Relaxed surfaces of CdSnAs2 (I-42d)

Miller indices refer to the conventional cell with roughly a = 6.1 Å, c = 12.0 Å. A slab's termination, or an adsorbate's site, needn't be the most stable one. Unless it was free, the lattice is the bulk crystal's, which may come from another functional.

A (110) slab with H added as an adsorbate (As8Cd4HSn4), relaxed in r2SCAN+rVV10 with the first 8 atoms held:
17
Lattice="7.3818 0 0 -2.3144 7.0096 0 0 0 20.9023" pbc="T T F"
As -1.139 6.081 5.525
As 3.75 2.731 5.808
Cd 3.389 0.144 6.415
Sn 6.065 3.75 6.475
Cd -2.146 6.822 7.893
Sn 2.634 3.455 8.061
As 0.179 2.49 8.175
As 2.692 6.079 8.175
As 3.832 2.574 10.24
As -1.014 6.106 10.242
Cd -1.068 3.463 10.338
Sn 1.494 6.944 10.367
Cd 2.402 3.831 12.055
As 0.24 2.412 12.387
Sn -2.214 6.796 12.492
As 2.555 6.337 12.685
H -0.554 2.828 13.603
